Relaxed structures from a DFT study of HfCl4 adsorbed on bare bixbyite Y2O3(111)

They can include metastable forms and reference structures, such as a clean host or a free molecule. Learned potentials proposed many of the starting structures, and made any amorphous part.

A slab (Cl4HfO72Y48), relaxed in r2SCAN+rVV10 with the first 40 atoms held:
125
Lattice="14.9658 0 0 -7.4829 12.9608 0 0 0 29" pbc="T T F"
O -0.028 6.558 5
O -1.793 9.699 5
O 1.81 9.658 5.001
O 3.585 6.307 5.317
O -3.818 6.697 5.316
O 0.222 12.912 5.317
O 9.199 3.11 5.449
O 7.665 6.412 5.45
O 10.955 0.029 5.457
O 5.573 3.434 5.451
O 2.027 3.454 5.459
O 9.457 9.473 5.458
Y 7.277 2.026 5.811
Y 9.565 5.29 5.811
Y 5.596 5.64 5.811
Y -0.003 8.639 5.75
Y -1.866 5.791 5.893
Y 3.393 8.45 5.894
Y -1.538 11.675 5.894
Y 11.103 2.109 6.04
Y 3.754 2.286 6.041
Y 1.62 5.535 6.039
Y 7.582 8.562 6.041
Y -3.504 8.785 6.039
Y 1.873 11.597 6.039
Y 0.318 2.337 6.259
Y -5.621 11.512 6.259
Y 5.294 12.068 6.259
O 1.976 0.774 6.368
O 13.301 1.325 6.368
O 7.161 10.857 6.368
O 5.379 0.816 6.641
O 11.563 4.25 6.64
O 5.496 7.889 6.642
O -0.355 4.382 6.806
O 3.86 10.463 6.805
O -3.515 11.072 6.805
O -1.696 7.598 7.076
O 1.743 7.694 7.076
O -0.058 10.624 7.076
O 7.547 2.278 7.979
O 5.679 5.269 7.976
O 9.198 5.395 7.975
O 10.994 1.897 8.214
O 3.624 2.477 8.215
O 7.818 8.575 8.212
O 0.282 2.118 8.442
O 2.015 5.12 8.356
O -4.049 8.646 8.365
O -5.798 11.65 8.446
O 2.029 12.136 8.357
O 5.511 12.168 8.443
Y 5.572 1.331 8.81
Y 13.129 1.419 8.82
Y 10.993 4.157 8.809
Y 5.849 7.456 8.812
Y 7.176 10.67 8.838
Y 2.132 0.88 8.856
Y 0.005 4.333 9.011
Y 7.466 4.312 9.019
Y -3.731 10.785 9.044
Y 3.733 10.809 9.019
Y 9.099 1.172 9.225
Y 3.947 4.468 9.232
Y 1.873 7.244 9.181
Y 9.372 7.291 9.203
Y -2.139 7.739 9.211
Y 0.291 10.916 9.212
O -0.244 6.537 9.566
O 1.986 9.462 9.595
O -1.687 9.922 9.639
O -2.022 3.526 9.694
O 5.444 9.47 9.676
O -3.448 12.939 9.694
O 7.139 0.062 9.818
O 11.306 6.128 9.841
O 3.993 6.72 9.831
O 9.266 3.35 10.047
O 5.742 3.229 10.062
O 7.403 6.355 10.054
O 13.208 0.978 10.964
O 1.687 1.086 10.982
O 7.549 10.968 10.966
O 3.616 11.154 11.237
O 0.252 4.282 11.257
O -3.963 10.487 11.262
O 9.463 0.75 11.408
O 3.358 4.382 11.393
O 9.567 7.82 11.383
O 1.712 7.346 11.539
O -1.985 7.741 11.551
O 0.306 10.739 11.642
Y -0.172 6.382 11.744
Y 2.18 9.547 11.79
Y -1.851 10.014 11.858
Y 7.366 0.051 11.992
Y -1.615 3.05 11.961
Y 11.104 6.45 11.999
Y 3.842 6.519 12.016
Y 5.602 9.998 11.989
Y -3.981 12.815 12.005
Y 11.559 0.195 12.152
Y 1.838 2.891 12.222
Y 9.335 2.991 12.21
Y 5.376 3.333 12.232
Y 7.648 6.601 12.225
Y 9.024 9.922 12.179
Y -7.478 12.951 12.273
O 9.37 5.195 12.527
O 7.272 2.212 12.574
O 5.748 5.51 12.577
O 4.004 8.606 12.563
O -1.984 12.094 12.561
O 3.784 1.945 12.744
O 11.384 2.392 12.691
O 7.247 8.678 12.702
O -0.035 2.064 13.02
O -5.698 11.909 13.033
O 5.665 11.948 13.017
O -1.961 5.287 13.075
Cl -0.451 8.311 14.247
Cl 0.846 5.334 14.385
Hf -1.533 6.089 14.725
Cl -3.637 7.395 14.714
Cl -1.99 4.763 16.579

A slab (Cl4HfO72Y48), relaxed in r2SCAN+rVV10 with the first 40 atoms held:
125
Lattice="14.9658 0 0 -7.4829 12.9608 0 0 0 29" pbc="T T F"
O -0.028 6.558 5
O -1.793 9.699 5
O 1.81 9.658 5.001
O 3.585 6.307 5.317
O -3.818 6.697 5.316
O 0.222 12.912 5.317
O 9.199 3.11 5.449
O 7.665 6.412 5.45
O 10.955 0.029 5.457
O 5.573 3.434 5.451
O 2.027 3.454 5.459
O 9.457 9.473 5.458
Y 7.277 2.026 5.811
Y 9.565 5.29 5.811
Y 5.596 5.64 5.811
Y -0.003 8.639 5.75
Y -1.866 5.791 5.893
Y 3.393 8.45 5.894
Y -1.538 11.675 5.894
Y 11.103 2.109 6.04
Y 3.754 2.286 6.041
Y 1.62 5.535 6.039
Y 7.582 8.562 6.041
Y -3.504 8.785 6.039
Y 1.873 11.597 6.039
Y 0.318 2.337 6.259
Y -5.621 11.512 6.259
Y 5.294 12.068 6.259
O 1.976 0.774 6.368
O 13.301 1.325 6.368
O 7.161 10.857 6.368
O 5.379 0.816 6.641
O 11.563 4.25 6.64
O 5.496 7.889 6.642
O -0.355 4.382 6.806
O 3.86 10.463 6.805
O -3.515 11.072 6.805
O -1.696 7.598 7.076
O 1.743 7.694 7.076
O -0.058 10.624 7.076
O 7.548 2.28 7.976
O 5.673 5.263 7.97
O 9.213 5.389 7.975
O 11.004 1.904 8.217
O 3.62 2.477 8.214
O 7.816 8.581 8.204
O -4.031 8.647 8.341
O 0.282 2.117 8.444
O 1.998 5.123 8.362
O -5.785 11.638 8.448
O 2.027 12.134 8.356
O 5.517 12.171 8.452
Y 2.137 0.867 8.843
Y 5.574 1.333 8.81
Y 11.006 4.156 8.812
Y 5.842 7.458 8.806
Y 13.131 1.418 8.851
Y 7.186 10.671 8.864
Y -0.005 4.315 9.009
Y 7.467 4.314 9.018
Y 3.734 10.812 9.024
Y -3.719 10.776 9.066
Y 9.104 1.172 9.216
Y 3.943 4.47 9.23
Y 1.87 7.25 9.183
Y 9.364 7.303 9.165
Y -2.122 7.748 9.15
Y 0.285 10.914 9.228
O -0.281 6.539 9.584
O 1.984 9.467 9.593
O -2.023 3.535 9.724
O 5.446 9.471 9.677
O -1.671 9.844 9.703
O -3.443 12.929 9.679
O 7.142 0.066 9.81
O 11.371 6.165 9.831
O 3.986 6.72 9.816
O 9.278 3.357 10.042
O 7.388 6.352 10.028
O 5.739 3.233 10.058
O 13.21 0.997 10.994
O 1.685 1.055 10.967
O 7.57 10.947 10.988
O 3.616 11.156 11.238
O 0.276 4.232 11.263
O 9.527 7.807 11.292
O -3.944 10.485 11.278
O 9.474 0.762 11.392
O 3.345 4.382 11.392
O 1.72 7.345 11.502
O 0.321 10.776 11.628
Y -0.119 6.287 11.741
Y 2.179 9.553 11.794
Y 7.383 0.068 11.99
Y 11.011 6.381 11.97
Y 3.839 6.528 12.004
Y 5.616 9.997 11.994
Y -1.83 10.077 11.98
Y -3.987 12.805 12
Y -1.629 3.084 12.05
Y 11.564 0.194 12.163
Y 1.854 2.841 12.192
Y 9.333 2.974 12.208
Y 5.378 3.334 12.229
Y 7.62 6.612 12.203
O -1.835 7.76 12.16
Y 9.069 9.88 12.24
Y 7.492 12.933 12.286
O 9.32 5.178 12.491
O 4.005 8.607 12.547
O -1.977 12.161 12.545
O 7.276 2.224 12.564
O 5.735 5.513 12.559
O 3.793 1.936 12.724
O 11.373 2.381 12.715
O 7.247 8.672 12.706
O -0.015 2.067 13.038
O -5.692 11.904 13.037
O 5.668 11.943 13.021
O -2.054 5.416 13.089
Cl -4.172 7.981 14.232
Hf -1.804 6.993 14.262
Cl 0.63 6.367 14.392
Cl -0.964 9.362 14.601
Cl -2.287 6.188 16.416

A slab (Cl4HfO72Y48), relaxed in r2SCAN+rVV10 with the first 40 atoms held:
125
Lattice="14.9658 0 0 -7.4829 12.9608 0 0 0 29" pbc="T T F"
O -0.028 6.558 5
O -1.793 9.699 5
O 1.81 9.658 5.001
O 3.585 6.307 5.317
O -3.818 6.697 5.316
O 0.222 12.912 5.317
O 9.199 3.11 5.449
O 7.665 6.412 5.45
O 10.955 0.029 5.457
O 5.573 3.434 5.451
O 2.027 3.454 5.459
O 9.457 9.473 5.458
Y 7.277 2.026 5.811
Y 9.565 5.29 5.811
Y 5.596 5.64 5.811
Y -0.003 8.639 5.75
Y -1.866 5.791 5.893
Y 3.393 8.45 5.894
Y -1.538 11.675 5.894
Y 11.103 2.109 6.04
Y 3.754 2.286 6.041
Y 1.62 5.535 6.039
Y 7.582 8.562 6.041
Y -3.504 8.785 6.039
Y 1.873 11.597 6.039
Y 0.318 2.337 6.259
Y -5.621 11.512 6.259
Y 5.294 12.068 6.259
O 1.976 0.774 6.368
O 13.301 1.325 6.368
O 7.161 10.857 6.368
O 5.379 0.816 6.641
O 11.563 4.25 6.64
O 5.496 7.889 6.642
O -0.355 4.382 6.806
O 3.86 10.463 6.805
O -3.515 11.072 6.805
O -1.696 7.598 7.076
O 1.743 7.694 7.076
O -0.058 10.624 7.076
O 7.549 2.283 7.976
O 5.653 5.274 7.979
O 9.213 5.382 7.97
O 10.991 1.908 8.217
O 3.642 2.49 8.214
O 7.804 8.584 8.208
O -4.046 8.658 8.336
O 0.286 2.096 8.44
O 2.017 5.115 8.36
O -5.803 11.668 8.44
O 2.024 12.12 8.358
O 5.502 12.155 8.448
Y 2.141 0.892 8.804
Y 5.6 1.338 8.822
Y 13.119 1.408 8.838
Y 11.008 4.185 8.84
Y 5.843 7.465 8.815
Y 7.182 10.668 8.872
Y 0.008 4.306 9.015
Y 7.484 4.34 9.002
Y -3.736 10.778 9.001
Y 3.725 10.807 9.03
Y 9.106 1.183 9.19
Y 3.95 4.478 9.229
Y 1.819 7.227 9.197
Y 9.386 7.302 9.201
Y -2.145 7.741 9.209
Y 0.261 10.875 9.188
O -0.277 6.49 9.574
O 1.961 9.439 9.618
O -1.731 9.942 9.642
O -3.447 12.95 9.644
O -2.001 3.511 9.677
O 5.432 9.469 9.702
O 7.162 0.013 9.789
O 3.942 6.723 9.829
O 11.316 6.172 9.852
O 7.409 6.363 10.015
O 5.77 3.266 10.065
O 9.248 3.363 10.087
O 13.175 0.952 10.972
O 1.766 1.135 10.977
O 7.553 10.973 10.992
O -3.968 10.61 11.223
O 0.384 4.226 11.252
O 9.524 7.864 11.307
O 3.547 11.182 11.251
O 9.461 0.82 11.369
O 3.411 4.33 11.486
O -1.898 7.851 11.524
O 1.653 7.318 11.662
O 0.198 10.636 11.682
Y -0.327 6.301 11.762
Y 2.153 9.534 11.806
Y -1.979 9.982 11.898
Y -4.076 12.769 11.861
Y -1.662 3.132 11.981
Y 3.82 6.585 12.002
Y 5.624 10.011 12.007
Y 0.112 12.841 11.954
Y 11.195 6.492 12.103
Y 11.54 0.199 12.191
Y 1.81 2.866 12.232
Y 5.394 3.564 12.212
Y 7.714 6.679 12.188
Y 9.347 3.008 12.257
Y 9.087 9.885 12.29
Y 7.444 12.95 12.272
O 5.772 5.668 12.425
O -2.056 5.213 12.528
O 9.372 5.207 12.54
O 3.99 8.639 12.558
O 6.941 1.943 12.662
O 11.325 2.387 12.681
O 7.259 8.725 12.744
O -2.002 12.38 12.755
O 4.034 1.777 12.94
O -0.015 2.086 13.025
O -5.709 11.969 12.986
O 5.655 11.956 13.032
Cl -3.728 8.764 13.884
Hf 5.565 1.018 14.03
Cl 0.504 12.895 14.661
Cl 5.674 3.371 15.025
Cl 4.512 0.034 15.908
